Relaxed structures: In0.125Ga0.875As0.4375P0.5625/Ge on Ge(110)

Each layer is strained to the substrate's lattice, and an alloy is one quasirandom cell.

Bulk In0.125Ga0.875As0.4375P0.5625, strained in its (110) plane (7 As, 14 Ga, 2 In and 9 P atoms), relaxed in r2SCAN+rVV10:
32
Lattice="7.9903 0 0 0 11.3 0 0 0 7.8469" pbc="T T T"
P 5.972 4.316 0.879
In 0.012 11.203 0.923
As 2.021 4.233 0.972
Ga 7.955 5.622 0.961
Ga 4.033 5.702 0.955
P 2.115 9.802 0.969
P 5.875 9.825 0.978
Ga 3.981 11.262 0.965
P 3.919 1.307 2.93
In 5.927 2.835 2.904
P 4.011 7.069 2.94
As 7.978 7.096 2.925
Ga 2.062 8.453 2.914
As 0.078 1.396 3.019
Ga 2.069 2.787 2.953
Ga 5.929 8.504 2.959
Ga 4.022 0.012 4.925
As 2.039 4.255 4.909
Ga 0.021 5.673 4.916
Ga 3.987 5.747 4.921
As 2.01 9.883 4.931
P 5.965 9.905 4.916
As 5.967 4.339 4.994
Ga 7.947 11.27 4.968
P 7.969 1.481 6.797
P 4.008 1.395 6.882
Ga 2.018 2.759 6.851
Ga 5.966 2.816 6.893
As 0 7.12 6.88
P 3.998 7.09 6.864
Ga 2.069 8.446 6.904
Ga 5.922 8.498 6.856

A superlattice of the two layers (14 As, 28 Ga, 64 Ge, 4 In and 18 P atoms), relaxed in r2SCAN:
128
Lattice="7.9903 0 0 0 11.3 0 0 0 31.6744" pbc="T T T"
P 5.978 4.281 0.881
Ga 7.958 5.606 0.945
In 0.012 11.155 0.924
As 2.013 4.199 1.027
Ga 4.027 5.661 0.996
P 2.102 9.721 0.983
P 5.884 9.755 1.025
Ga 3.975 11.19 0.988
In 5.93 2.735 2.882
Ga 2.058 8.346 2.923
P 3.92 1.207 2.967
Ga 2.065 2.676 2.967
P 4.011 6.98 2.997
As 7.972 7.004 2.957
Ga 5.929 8.403 2.99
As 0.076 1.296 3.057
As 2.036 4.162 4.914
Ga 0.015 5.573 4.935
As 2.009 9.793 4.93
P 5.962 9.819 4.934
As 5.962 4.237 4.985
Ga 3.985 5.653 4.96
Ga 4.02 11.222 4.958
Ga 7.943 11.176 5.007
P 7.968 1.386 6.834
P 4.003 1.307 6.903
Ga 2.013 2.668 6.859
Ga 5.963 2.721 6.896
P 3.996 6.998 6.892
As 7.987 7.024 6.894
Ga 2.064 8.353 6.901
Ga 5.921 8.403 6.862
P 5.968 4.221 8.729
As 2.015 4.141 8.824
Ga 7.948 5.527 8.821
Ga 4.03 5.604 8.82
P 2.111 9.709 8.811
P 5.875 9.734 8.822
In 0.009 11.119 8.821
Ga 3.979 11.167 8.821
Ga 2.063 8.347 10.742
P 3.917 1.218 10.78
Ga 2.07 2.697 10.804
In 5.923 2.751 10.765
P 4.012 6.967 10.801
As 7.974 6.999 10.783
Ga 5.926 8.404 10.788
As 0.076 1.313 10.927
As 2.015 9.772 12.744
P 5.962 9.808 12.724
As 2.036 4.157 12.759
Ga 0.021 5.563 12.767
Ga 3.984 5.656 12.793
Ga 4.016 11.206 12.761
As 5.967 4.24 12.87
Ga 7.953 11.142 12.854
P 7.983 1.339 14.712
P 4.002 1.351 14.679
Ga 2 2.703 14.736
As 0.002 7.056 14.703
P 3.996 7.053 14.712
Ga 5.939 8.46 14.687
Ga 5.991 2.712 14.78
Ga 2.053 8.421 14.767
Ge 2.002 4.252 16.633
Ge 5.988 9.937 16.63
Ge 4.001 0.068 16.672
Ge 7.989 0.054 16.686
Ge 5.99 4.248 16.671
Ge 4.001 5.69 16.653
Ge 7.987 5.662 16.71
Ge 2.007 9.946 16.658
Ge 3.995 7.155 18.638
Ge 0.003 1.52 18.658
Ge 3.998 1.518 18.66
Ge 2.004 2.936 18.688
Ge 5.991 2.932 18.714
Ge 0.004 7.155 18.661
Ge 2.001 8.58 18.682
Ge 5.994 8.574 18.662
Ge 0.003 0.092 20.649
Ge 3.997 0.087 20.655
Ge 2 4.336 20.687
Ge 5.996 4.338 20.701
Ge 3.998 5.748 20.652
Ge 0.003 5.751 20.671
Ge 1.999 9.975 20.688
Ge 5.996 9.974 20.674
Ge 0.002 1.508 22.647
Ge 3.999 1.504 22.66
Ge 2.002 2.921 22.68
Ge 5.994 2.922 22.687
Ge 0.003 7.16 22.671
Ge 3.997 7.159 22.656
Ge 2.001 8.571 22.69
Ge 5.995 8.572 22.683
Ge 0.002 0.095 24.64
Ge 3.997 0.097 24.668
Ge 2.002 4.333 24.68
Ge 5.993 4.337 24.681
Ge 0.003 5.748 24.669
Ge 3.996 5.753 24.661
Ge 2 9.985 24.687
Ge 5.995 9.983 24.687
Ge 0.001 1.504 26.628
Ge 3.997 1.508 26.669
Ge 1.997 2.92 26.679
Ge 5.996 2.918 26.67
Ge 0.004 7.16 26.667
Ge 3.994 7.174 26.658
Ge 1.995 8.585 26.698
Ge 5.998 8.577 26.699
Ge 7.984 0.126 28.638
Ge 3.998 5.755 28.642
Ge 4.003 0.113 28.681
Ge 2.004 4.347 28.672
Ge 5.988 4.346 28.653
Ge 7.989 5.761 28.669
Ge 1.996 10.008 28.703
Ge 5.996 9.993 28.712
Ge 7.981 1.526 30.627
Ge 2.022 2.879 30.635
Ge 5.964 2.916 30.635
Ge 4 1.435 30.739
Ge 0.003 7.111 30.708
Ge 3.993 7.079 30.685
Ge 2.02 8.502 30.652
Ge 5.971 8.51 30.689
